Relaxed surfaces of CuInZr2S6 (P21/m)

Miller indices refer to the conventional cell with roughly a = 6.4 Å, b = 11.1 Å, c = 6.0 Å, beta = 90.2°. A slab's termination, or an adsorbate's site, needn't be the most stable one. Unless it was free, the lattice is the bulk crystal's, which may come from another functional.

A (001) slab with CO added as an adsorbate (1 C, 4 Cu, 4 In, 1 O, 24 S and 8 Zr atoms), relaxed in r2SCAN+rVV10 with the first 20 atoms held:
42
Lattice="6.4927 0 0 0 11.0133 0 0 0 25.6011" pbc="T T F"
Cu 3.896 8.26 6.623
S 6.123 0.837 6.996
S 2.618 2.753 6.985
S 6.123 4.669 6.996
S 2.761 6.426 7.118
S 6.036 8.26 7.112
S 2.761 10.094 7.118
In 4.888 2.753 8.101
Zr 4.994 6.334 8.502
Zr 4.994 10.186 8.502
Zr 1.743 0.939 8.578
Zr 1.743 4.568 8.578
In 1.696 8.26 8.927
S 3.895 0.969 9.96
S 0.613 2.753 9.952
S 3.895 4.538 9.96
S 3.996 8.26 10.028
S 0.545 6.315 10.058
S 0.545 10.205 10.058
Cu 2.687 2.753 10.837
Cu 4.044 8.261 12.27
S 6.197 0.816 13.058
S 2.725 2.755 13.066
S 6.197 4.693 13.058
S 6.121 8.261 13.15
S 2.845 6.475 13.161
S 2.845 10.047 13.16
In 5.024 2.755 14.185
Zr 5.008 6.444 14.528
Zr 5.007 10.078 14.528
Zr 1.762 0.864 14.617
Zr 1.762 4.643 14.619
In 1.852 8.261 14.996
S 3.971 0.988 15.95
S 0.742 2.754 16.007
S 3.972 4.52 15.951
S 0.624 6.338 16.107
S 4.122 8.261 16.122
S 0.623 10.185 16.107
Cu 2.829 2.755 16.968
C 2.844 2.754 18.799
O 2.846 2.753 19.93

A (001) slab with CO added as an adsorbate (1 C, 4 Cu, 4 In, 1 O, 24 S and 8 Zr atoms), relaxed in r2SCAN+rVV10 with the first 20 atoms held:
42
Lattice="6.4927 0 0 0 11.0133 0 0 0 25.6011" pbc="T T F"
Cu 3.896 8.26 6.623
S 6.123 0.837 6.996
S 2.618 2.753 6.985
S 6.123 4.669 6.996
S 2.761 6.426 7.118
S 6.036 8.26 7.112
S 2.761 10.094 7.118
In 4.888 2.753 8.101
Zr 4.994 6.334 8.502
Zr 4.994 10.186 8.502
Zr 1.743 0.939 8.578
Zr 1.743 4.568 8.578
In 1.696 8.26 8.927
S 3.895 0.969 9.96
S 0.613 2.753 9.952
S 3.895 4.538 9.96
S 3.996 8.26 10.028
S 0.545 6.315 10.058
S 0.545 10.205 10.058
Cu 2.687 2.753 10.837
Cu 4.034 8.26 12.267
S 6.185 0.806 13.048
S 6.187 4.7 13.048
S 2.722 2.753 13.073
S 2.828 6.474 13.149
S 6.11 8.26 13.149
S 2.827 10.046 13.15
In 5.025 2.753 14.161
Zr 4.985 6.444 14.521
Zr 4.983 10.076 14.522
Zr 1.74 0.844 14.618
Zr 1.741 4.663 14.617
In 1.836 8.26 14.995
S 3.968 0.939 15.972
S 0.68 2.754 15.994
S 3.969 4.566 15.971
S 0.606 6.342 16.109
S 4.106 8.259 16.118
S 0.605 10.177 16.108
Cu 2.809 2.753 16.581
O 2.709 2.798 18.917
C 2.231 2.923 19.933

A (001) slab (4 Cu, 4 In, 24 S and 8 Zr atoms), relaxed in r2SCAN+rVV10 with the first 20 atoms held:
40
Lattice="6.4927 0 0 0 11.0133 0 0 0 25.6011" pbc="T T F"
Cu 3.896 8.26 6.623
S 6.123 0.837 6.996
S 2.618 2.753 6.985
S 6.123 4.669 6.996
S 2.761 6.426 7.118
S 6.036 8.26 7.112
S 2.761 10.094 7.118
In 4.888 2.753 8.101
Zr 4.994 6.334 8.502
Zr 4.994 10.186 8.502
Zr 1.743 0.939 8.578
Zr 1.743 4.568 8.578
In 1.696 8.26 8.927
S 3.895 0.969 9.96
S 0.613 2.753 9.952
S 3.895 4.538 9.96
S 3.996 8.26 10.028
S 0.545 6.315 10.058
S 0.545 10.205 10.058
Cu 2.687 2.753 10.837
Cu 4.031 8.26 12.266
S 6.174 0.807 13.047
S 6.174 4.698 13.045
S 2.722 2.752 13.074
S 2.822 6.473 13.14
S 6.104 8.26 13.147
S 2.822 10.046 13.14
In 5.023 2.753 14.172
Zr 4.975 6.446 14.522
Zr 4.974 10.073 14.524
Zr 1.727 0.828 14.606
Zr 1.727 4.676 14.605
In 1.826 8.259 14.991
S 3.959 0.918 15.985
S 0.685 2.753 15.995
S 3.96 4.587 15.983
S 0.596 6.344 16.103
S 4.095 8.259 16.114
S 0.596 10.173 16.105
Cu 2.827 2.753 16.481

A (001) slab (4 Cu, 4 In, 24 S and 8 Zr atoms), relaxed in HSE06+D4 with the first 20 atoms held:
40
Lattice="6.4927 0 0 0 11.0133 0 0 0 25.6011" pbc="T T F"
Cu 3.896 8.26 6.623
S 6.123 0.837 6.996
S 2.618 2.753 6.985
S 6.123 4.669 6.996
S 2.761 6.426 7.118
S 6.036 8.26 7.112
S 2.761 10.094 7.118
In 4.888 2.753 8.101
Zr 4.994 6.334 8.502
Zr 4.994 10.186 8.502
Zr 1.743 0.939 8.578
Zr 1.743 4.568 8.578
In 1.696 8.26 8.927
S 3.895 0.969 9.96
S 0.613 2.753 9.952
S 3.895 4.538 9.96
S 3.996 8.26 10.028
S 0.545 6.315 10.058
S 0.545 10.205 10.058
Cu 2.687 2.753 10.837
Cu 4.048 8.26 12.262
S 6.215 0.81 13.058
S 2.743 2.753 13.092
S 6.215 4.696 13.058
S 2.855 6.453 13.157
S 6.134 8.26 13.152
S 2.855 10.067 13.157
In 5.043 2.753 14.139
Zr 5.013 6.448 14.511
Zr 5.013 10.072 14.511
Zr 1.76 0.841 14.622
Zr 1.76 4.666 14.622
In 1.873 8.26 14.964
S 3.992 0.917 15.951
S 0.717 2.753 15.984
S 3.992 4.589 15.951
S 0.628 6.355 16.078
S 4.134 8.26 16.088
S 0.628 10.165 16.078
Cu 2.864 2.753 16.559

A (001) slab with CO added as an adsorbate (1 C, 4 Cu, 4 In, 1 O, 24 S and 8 Zr atoms), relaxed in HSE06+D4 with the first 20 atoms held:
42
Lattice="6.4927 0 0 0 11.0133 0 0 0 25.6011" pbc="T T F"
Cu 3.896 8.26 6.623
S 6.123 0.837 6.996
S 2.618 2.753 6.985
S 6.123 4.669 6.996
S 2.761 6.426 7.118
S 6.036 8.26 7.112
S 2.761 10.094 7.118
In 4.888 2.753 8.101
Zr 4.994 6.334 8.502
Zr 4.994 10.186 8.502
Zr 1.743 0.939 8.578
Zr 1.743 4.568 8.578
In 1.696 8.26 8.927
S 3.895 0.969 9.96
S 0.613 2.753 9.952
S 3.895 4.538 9.96
S 3.996 8.26 10.028
S 0.545 6.315 10.058
S 0.545 10.205 10.058
Cu 2.687 2.753 10.837
Cu 4.066 8.261 12.266
S 6.231 0.818 13.076
S 2.742 2.755 13.087
S 6.231 4.69 13.076
S 2.875 6.459 13.184
S 6.153 8.261 13.165
S 2.875 10.063 13.183
In 5.038 2.755 14.164
Zr 5.042 6.446 14.525
Zr 5.041 10.076 14.525
Zr 1.788 0.868 14.629
Zr 1.788 4.639 14.631
In 1.896 8.261 14.986
S 4.005 0.98 15.928
S 4.006 4.528 15.928
S 0.776 2.754 16.004
S 0.653 6.345 16.091
S 4.159 8.261 16.107
S 0.653 10.178 16.091
Cu 2.874 2.755 16.984
C 2.932 2.754 18.848
O 2.962 2.753 19.971
